Orthorhombic CsAg2I3 from first principles

CsAg2I3 was built from RbAg2Cl3 (Immm; itself a constructed crystal) by replacing Rb by Cs, then replacing Cl by I.

Method
Structure relaxed by HSE06 in our DFT code. Relaxed separately: r2SCAN (our DFT code) and r2SCAN+D3(BJ)-ATM+SOC (our DFT code).

Computing times, on virtual CPUs of a shared AMD EPYC server
Method | k-points | One run
HSE06 (our DFT code) | 5×5×5 | 49 s on 4 CPUs
r2SCAN (our DFT code) | 5×5×5 | 52 s on 1 CPU
r2SCAN+D3(BJ)-ATM+SOC (our DFT code) | 5×5×5 | 48 s on 2 CPUs
MS1 (VASP) | 5×5×5 | not given
M06-SX (VASP) | 3×3×3 | not given
One run is the wall time to compute the 6-atom cell from scratch, at fixed geometry with those k-points, plus any analysis of its bands, orbitals and charges, which differs between methods. Semilocal runs correct the energies, forces and stresses of M06-SX (VASP) for a coarse k-mesh, and a single run's time leaves them out.

A machine-learned potential finds that this structure, once disturbed, distorts and gains at least 20 meV per atom. The formation energy's elemental references include the I2 molecule.

Structure
The crystal is orthorhombic (Immm). Its primitive cell in JSON:
{"lattice_angstrom": [[-4.9223, 0.0, 0.0], [0.0, 6.4863, 0.0], [2.4612, -3.2432, -7.4693]], "species": ["I", "I", "I", "Cs", "Ag", "Ag"], "fractional": [[0.5, 0.5, 0.0], [0.2906, 0.7906, 0.5811], [0.7094, 0.2094, 0.4189], [0.0, 0.0, 0.0], [0.6916, 0.6916, 0.3833], [0.3084, 0.3084, 0.6167]]}

Properties
Property | HSE06 | r2SCAN | r2SCAN+D3(BJ)-ATM+SOC
Band gap (eV) | 2.79 | 2.18 | 2.15
Formation energy (eV/atom) | −0.886 | −0.915 | −0.947
Volume per atom (Å³) | 39.75 | 39.01 | 38.08
Harmonic-mean electron mass (m_e) | n/a | 0.274 | n/a

In HSE06 the gap is indirect. LDA in the program GPAW disagrees on the band gap, giving 1.30 eV. All-electron LDA in the program Elk disagrees on the band gap, giving 1.40 eV.

Stability
At 0 K, HSE06 finds it unstable, with imaginary vibration at the zone centre (down to 35i cm⁻¹), though local-orbital WC in the program SIESTA finds no imaginary vibration at the zone centre.